Relaxed structures from a DFT study of one Na atom on free-standing monolayer 1T-ZrS2 with two S vacancies, one in each face and as close as they can be

They can include metastable forms and reference structures, such as a clean host or a free molecule. Learned potentials proposed many of the starting structures, and made any amorphous part.

A slab (NaS30Zr16, net moment 1 μB), relaxed in r2SCAN+rVV10:
47
Lattice="14.7135 0 0 -7.3568 12.7423 0 0 0 17" pbc="T T F"
S 4.675 2.701 6.105
S 2.695 5.803 6.224
S -0.986 12.178 6.223
S 11.857 2.643 6.261
S 8.28 2.659 6.314
S -1.001 5.805 6.279
S 6.44 5.844 6.314
S 10.043 5.8 6.281
S 8.216 8.949 6.261
S -2.832 8.976 6.279
S 0.841 8.983 6.268
S 0.817 2.51 6.351
S 4.527 9.063 6.393
S 2.753 12.134 6.393
S -4.777 12.198 6.353
Zr 2.96 1.712 7.43
Zr 6.495 1.56 7.69
Zr 13.574 1.857 7.749
Zr 0.851 4.789 7.694
Zr 4.597 4.848 7.69
Zr -0.985 7.928 7.713
Zr 2.65 7.862 7.711
Zr 8.394 10.828 7.75
Zr -2.785 11.087 7.694
Zr 0.775 11.109 7.711
Zr 10.044 1.559 7.792
Zr 8.266 4.774 7.813
Zr 11.853 4.838 7.782
Zr 10.115 7.849 7.783
Zr 6.37 7.921 7.793
Zr 4.277 10.967 8.014
S 12.037 0.475 9.135
S 4.492 0.55 9.102
S 2.72 3.618 9.102
S 6.428 10.189 9.135
S 8.196 0.5 9.233
S 6.384 3.688 9.214
S 10.069 3.683 9.248
S 0.849 6.846 9.183
S 4.529 6.851 9.233
S 8.223 6.881 9.248
S -1.005 10.057 9.183
S -0.938 3.723 9.259
S -2.78 6.891 9.272
S 2.56 9.975 9.34
S -4.603 10.07 9.26
Na 4.551 2.628 10.895

A slab (NaS30Zr16, net moment 1 μB), relaxed in r2SCAN+rVV10:
47
Lattice="14.7135 0 0 -7.3568 12.7423 0 0 0 17" pbc="T T F"
S 0.915 2.603 6.373
S 4.73 2.734 6.361
S 11.895 2.679 6.381
S -0.939 5.835 6.385
S 2.818 5.847 6.384
S 10.075 5.82 6.422
S -2.775 9.015 6.385
S 0.93 9.035 6.408
S 8.265 8.966 6.383
S -4.648 12.236 6.374
S -0.887 12.263 6.384
S 8.3 2.689 6.509
S 6.477 5.848 6.51
S 4.613 9.095 6.534
S 2.824 12.193 6.534
Zr 2.949 1.706 7.613
Zr -0.994 1.89 7.766
Zr 0.951 4.833 7.8
Zr -0.928 7.961 7.807
Zr -6.22 10.941 7.768
Zr -2.698 11.153 7.801
Zr 10.112 1.623 7.919
Zr -2.801 4.866 7.881
Zr -4.546 7.888 7.881
Zr 2.717 7.902 7.853
Zr 6.459 7.95 7.92
Zr 0.843 11.147 7.854
Zr 6.512 1.615 7.954
Zr 4.652 4.835 7.955
Zr 8.305 4.797 8.012
Zr 4.334 10.999 8.136
S 12.15 0.521 9.232
S 4.515 0.552 9.236
S 2.733 3.638 9.236
S 6.524 10.264 9.235
S -0.854 3.708 9.336
S 0.896 6.882 9.289
S -0.95 10.081 9.289
S -4.575 10.152 9.336
S 8.289 0.514 9.377
S 6.445 3.723 9.422
S 10.172 3.718 9.396
S -2.704 6.936 9.352
S 4.586 6.924 9.378
S 8.303 6.954 9.397
S 2.633 10.017 9.487
Na 7.105 12.598 10.639

A slab (NaS30Zr16, net moment 1 μB), relaxed in r2SCAN+rVV10:
47
Lattice="14.7135 0 0 -7.3568 12.7423 0 0 0 17" pbc="T T F"
Na 13.674 0.988 6.217
S 8.301 8.747 7.186
S -4.428 12.266 7.17
S 4.736 2.679 7.397
S 6.446 5.623 7.395
S 10.132 5.674 7.543
S -2.695 8.938 7.453
S -0.826 12.225 7.508
S 8.299 2.601 7.628
S -0.921 5.737 7.633
S 2.709 5.809 7.587
S 0.96 9.007 7.588
S 11.918 2.571 7.728
S 2.751 12.266 7.652
S 4.697 9.219 7.783
S 0.712 2.423 7.867
Zr -5.996 10.833 8.275
Zr 3.019 1.692 8.71
Zr 6.439 7.611 8.697
S 6.685 12.094 8.736
Zr 10.205 7.785 8.89
Zr -2.607 11.092 8.863
Zr 4.596 4.733 9.035
Zr -0.904 7.923 8.978
Zr 2.762 7.926 9.05
Zr 6.496 1.558 9.059
Zr 8.302 4.677 9.074
Zr 0.93 4.788 9.114
Zr 0.829 11.11 9.086
Zr 11.914 4.82 9.159
Zr 4.241 11.256 9.223
Zr 9.966 1.621 9.277
Zr 13.456 1.824 9.443
S -4.741 10.131 10.177
S 4.458 0.469 10.304
S 8.215 6.978 10.313
S 2.771 3.54 10.405
S 4.707 6.907 10.391
S 6.41 3.675 10.502
S 0.933 6.895 10.503
S -2.779 6.982 10.517
S -1.017 10.033 10.485
S 8.138 0.479 10.633
S 2.673 10.013 10.621
S -0.916 3.847 10.739
S 10.036 3.772 10.653
S 11.776 0.525 10.783

A slab (NaS30Zr16, net moment 1 μB), relaxed in r2SCAN+rVV10:
47
Lattice="14.7135 0 0 -7.3568 12.7423 0 0 0 17" pbc="T T F"
S 11.912 2.668 6.204
S 0.981 2.751 6.194
S -0.919 5.907 6.22
S 2.85 5.909 6.24
S 8.269 2.629 6.348
S 4.664 2.668 6.276
S 10.075 5.849 6.31
S 6.522 5.862 6.335
S 0.967 9.023 6.342
S -0.97 12.136 6.444
S 2.881 12.143 6.42
S -2.777 9.113 6.5
S 4.713 9.108 6.513
S 8.313 9.101 6.558
Zr -0.946 1.978 7.619
Zr 0.963 4.917 7.629
Zr 10.084 1.592 7.749
Zr 2.843 1.95 7.732
Zr -2.773 4.835 7.723
Zr 6.464 1.565 7.814
Zr 4.676 4.84 7.776
Zr -0.841 7.896 7.77
Zr 2.758 7.901 7.788
Zr 0.957 11.119 7.818
Zr 8.304 4.742 7.859
Zr -4.476 7.784 7.894
Zr 6.409 7.785 7.924
Zr -2.435 10.973 8.122
Zr 4.343 10.983 8.082
S 0.9 0.242 8.3
Zr 8.354 10.561 8.441
S 4.41 0.516 9.111
S 12.169 0.563 9.075
S 10.183 3.672 9.228
S -0.848 3.754 9.206
S 0.953 6.874 9.236
S 8.316 0.548 9.272
S 6.44 3.677 9.265
S 2.74 3.78 9.25
S -2.633 6.821 9.295
S 4.555 6.845 9.327
S 8.318 6.828 9.35
S -0.743 9.959 9.448
S 2.676 9.974 9.445
S -4.386 9.916 9.6
S 6.337 10.008 9.633
Na 6.736 12.606 10.806

A slab (NaS30Zr16, net moment 1 μB), relaxed in r2SCAN+rVV10:
47
Lattice="14.7135 0 0 -7.3568 12.7423 0 0 0 17" pbc="T T F"
S 11.969 2.676 6.133
S 0.942 2.885 6.101
S 4.672 2.679 6.161
S -0.942 5.919 6.224
S 2.856 5.912 6.223
S 8.275 2.643 6.307
S 6.536 5.861 6.347
S 0.964 8.979 6.316
S 2.88 12.124 6.32
S 10.083 5.871 6.351
S 4.713 9.035 6.447
S -0.976 12.116 6.388
S -2.796 9.087 6.505
S 8.322 9.13 6.628
Zr 2.817 1.937 7.548
S 0.936 0.1 7.565
Zr 10.146 1.603 7.639
Zr -0.913 1.94 7.556
Zr 0.957 4.92 7.635
Zr 6.44 1.591 7.733
Zr -2.762 4.835 7.727
Zr 4.672 4.842 7.736
Zr 0.963 11.116 7.689
Zr 8.309 4.747 7.836
Zr -0.852 7.894 7.78
Zr 2.78 7.883 7.777
Zr -4.512 7.814 7.967
Zr 6.434 7.818 7.951
Zr 4.403 10.961 7.963
Zr -2.465 10.973 8.088
Zr 8.321 10.617 8.507
S 4.362 0.54 8.994
S 12.196 0.529 9.006
S 2.732 3.731 9.148
S 8.326 0.547 9.201
S 10.2 3.635 9.195
S -0.827 3.731 9.155
S 6.426 3.656 9.221
S 0.956 6.913 9.237
S -2.634 6.813 9.322
S 4.558 6.826 9.326
S 8.312 6.784 9.391
S -0.722 10.015 9.395
S 2.697 10.046 9.394
S -4.363 9.954 9.608
S 6.259 9.978 9.563
Na 2.915 12.457 10.899

A slab (NaS30Zr16, net moment 1 μB), relaxed in r2SCAN+rVV10:
47
Lattice="14.7135 0 0 -7.3568 12.7423 0 0 0 17" pbc="T T F"
Na 6.575 8.097 6.007
S 0.959 2.951 7.389
S 11.941 2.734 7.478
S 4.702 2.761 7.499
S -0.94 5.999 7.52
S 2.89 6.007 7.551
S 8.316 2.69 7.666
S 10.066 5.941 7.668
S 6.542 5.956 7.697
S 0.975 9.075 7.665
S -0.966 12.166 7.746
S 2.906 12.155 7.741
S -2.815 9.165 7.824
S 4.753 9.139 7.853
S 8.285 9.154 7.966
S 0.96 0.162 8.879
Zr -0.907 2.003 8.862
Zr 2.829 2.013 8.863
Zr 0.966 4.983 8.928
Zr -2.76 4.91 9.031
Zr 10.165 1.645 9.082
Zr 6.466 1.654 9.086
Zr 4.664 4.904 9.095
Zr -0.863 7.963 9.086
Zr 2.762 7.958 9.134
Zr 0.961 11.208 9.088
Zr 8.336 4.791 9.184
Zr -4.509 7.876 9.305
Zr -2.5 11.037 9.433
Zr 6.442 7.849 9.453
Zr 4.42 11.046 9.452
Zr 8.298 10.683 9.839
S 4.357 0.612 10.321
S 12.273 0.612 10.333
S -0.817 3.808 10.44
S 8.321 0.612 10.544
S 10.224 3.724 10.548
S 2.713 3.801 10.474
S 0.937 6.955 10.548
S 6.435 3.725 10.556
S -2.618 6.872 10.638
S 4.504 6.879 10.708
S -0.752 10.07 10.729
S 2.67 10.073 10.742
S 8.351 6.812 10.77
S -4.385 10.018 10.934
S 6.288 10.032 10.993

A slab (NaS30Zr16, net moment 1 μB), relaxed in r2SCAN+rVV10:
47
Lattice="14.7135 0 0 -7.3568 12.7423 0 0 0 17" pbc="T T F"
Na 6.299 10.757 6.327
S 4.743 2.742 7.501
S -0.934 5.817 7.545
S 11.916 2.609 7.59
S 2.797 5.849 7.605
S 10.055 5.829 7.601
S -2.81 9.045 7.574
S 0.943 9.032 7.569
S -0.919 12.239 7.615
S 0.865 2.485 7.704
S 8.31 2.668 7.682
S 6.465 5.888 7.705
S 8.187 9.067 7.658
S 4.632 9.12 7.784
S -4.809 12.225 7.785
S 2.881 12.174 7.771
Zr 3.022 1.747 8.828
Zr 0.917 4.791 8.999
Zr -2.807 4.868 9.044
Zr -0.945 7.957 8.956
Zr 0.854 11.13 9.045
Zr 6.523 1.605 9.136
Zr 13.612 1.806 9.097
Zr 4.644 4.847 9.135
Zr -4.54 7.899 9.088
Zr 2.69 7.919 9.08
Zr -2.757 11.146 9.059
Zr 10.074 1.602 9.155
Zr 8.298 4.79 9.16
Zr 6.426 7.904 9.235
Zr 8.377 10.885 9.267
Zr 4.411 11.055 9.474
S 2.745 3.66 10.431
S 4.546 0.571 10.451
S -0.909 3.749 10.519
S -2.705 6.918 10.53
S 0.86 6.868 10.462
S -0.944 10.057 10.468
S 8.27 0.498 10.592
S 12.052 0.557 10.585
S 6.445 3.726 10.572
S 10.158 3.744 10.566
S 4.544 6.903 10.624
S 8.326 6.908 10.603
S -4.51 10.056 10.617
S 2.603 10.005 10.673
S 6.46 10.144 10.658

A slab (NaS30Zr16, net moment 1 μB), relaxed in r2SCAN+rVV10:
47
Lattice="14.7135 0 0 -7.3568 12.7423 0 0 0 17" pbc="T T F"
Na 12.469 0.077 6.329
S 4.748 2.734 7.499
S -2.784 9.022 7.547
S -0.927 5.785 7.576
S 2.784 5.826 7.615
S 10.079 5.792 7.604
S 0.939 9.04 7.57
S 8.219 9.012 7.592
S -0.89 12.237 7.605
S 11.946 2.555 7.656
S 8.334 2.652 7.705
S 6.468 5.86 7.683
S -4.77 12.247 7.701
S 0.828 2.464 7.782
S 4.63 9.146 7.77
S 2.859 12.192 7.782
Zr 3.026 1.741 8.826
Zr -4.543 7.876 9.047
Zr -0.936 7.944 8.958
Zr 2.712 7.916 9.046
Zr -2.747 11.139 8.999
Zr 6.521 1.596 9.134
Zr 0.919 4.781 9.058
Zr 4.653 4.844 9.133
Zr -2.784 4.859 9.09
Zr 8.369 10.886 9.095
Zr 0.851 11.111 9.08
Zr 10.059 1.61 9.236
Zr 8.299 4.788 9.161
Zr 6.426 7.92 9.157
Zr 13.617 1.806 9.26
Zr 4.43 11.034 9.472
S 4.544 0.545 10.43
S 2.769 3.648 10.449
S -2.716 6.939 10.532
S 0.885 6.893 10.47
S -4.565 10.08 10.517
S -0.976 10.052 10.463
S 8.252 0.483 10.625
S 6.45 3.716 10.572
S -0.9 3.802 10.614
S 10.149 3.753 10.604
S 4.568 6.909 10.593
S 8.322 6.923 10.568
S 6.51 10.155 10.586
S 12.017 0.522 10.658
S 2.614 9.994 10.671

A slab (NaS30Zr16, net moment 1 μB), relaxed in r2SCAN+rVV10:
47
Lattice="14.7135 0 0 -7.3568 12.7423 0 0 0 17" pbc="T T F"
S 4.721 2.816 6.113
S 8.215 9.047 6.131
S 11.869 2.736 6.204
S -0.964 5.91 6.216
S 2.75 5.922 6.198
S 10.041 5.879 6.194
S -2.789 9.117 6.196
S 0.879 9.114 6.224
S -0.936 12.316 6.205
S 0.847 2.605 6.306
S 8.282 2.733 6.293
S 6.443 5.914 6.266
S 4.55 9.196 6.324
S -4.736 12.325 6.288
S 2.765 12.252 6.359
Zr 2.998 1.83 7.429
Zr 0.902 4.882 7.644
Zr -4.565 7.96 7.618
Zr -0.967 8.037 7.638
Zr -6.295 10.934 7.604
Zr -2.743 11.243 7.649
Zr -1.121 1.963 7.683
Zr 4.623 4.929 7.734
Zr -2.846 4.956 7.692
Zr 2.67 7.975 7.659
Zr 6.38 8.007 7.663
Zr 0.797 11.222 7.689
Zr 6.497 1.679 7.758
Zr 10.06 1.672 7.769
Zr 8.268 4.835 7.758
Zr 4.295 11.09 7.959
S 12.075 0.58 9.094
S 4.502 0.65 9.065
S 2.74 3.734 9.05
S 0.864 6.958 9.118
S -0.993 10.151 9.129
S 6.475 10.28 9.077
S 8.243 0.595 9.231
S -0.929 3.835 9.183
S 6.42 3.811 9.197
S 10.108 3.809 9.195
S -2.778 7.014 9.172
S 4.573 7.002 9.185
S 8.26 7.001 9.174
S -4.605 10.174 9.186
S 2.601 10.088 9.305
Na 8.217 9.078 10.887

A slab (S30Zr16), relaxed in r2SCAN+rVV10:
46
Lattice="14.7135 0 0 -7.3568 12.7423 0 0 0 17" pbc="T T F"
S 4.724 2.825 6.924
S 11.882 2.741 7.008
S -0.958 5.905 7.012
S 2.762 5.904 6.994
S 10.055 5.903 7.017
S -2.806 9.107 7.012
S 0.886 9.104 7.003
S 8.231 9.067 7.012
S -0.946 12.328 6.995
S 0.849 2.605 7.105
S 8.287 2.752 7.095
S 6.443 5.948 7.097
S 4.564 9.174 7.144
S -4.762 12.32 7.109
S 2.785 12.252 7.144
Zr 2.994 1.826 8.228
Zr 0.902 4.878 8.446
Zr -0.969 8.033 8.42
Zr 2.668 7.964 8.448
Zr -2.765 11.23 8.448
Zr 0.79 11.217 8.449
Zr 6.505 1.685 8.55
Zr 10.066 1.672 8.546
Zr -1.11 1.962 8.496
Zr -2.838 4.946 8.5
Zr -4.577 7.959 8.501
Zr 6.398 8.028 8.549
Zr -6.296 10.946 8.502
Zr 4.627 4.937 8.551
Zr 8.269 4.872 8.582
Zr 4.299 11.073 8.758
S 4.508 0.654 9.85
S 2.736 3.724 9.849
S 12.063 0.581 9.879
S 0.855 6.955 9.902
S -0.99 10.15 9.903
S 6.449 10.301 9.883
S 8.247 0.577 9.994
S -0.929 3.834 9.993
S 6.409 3.797 9.999
S 10.106 3.793 9.986
S -2.756 7 9.979
S 4.539 6.999 9.994
S 8.254 7.001 9.988
S -4.583 10.165 9.997
S 2.578 10.079 10.076
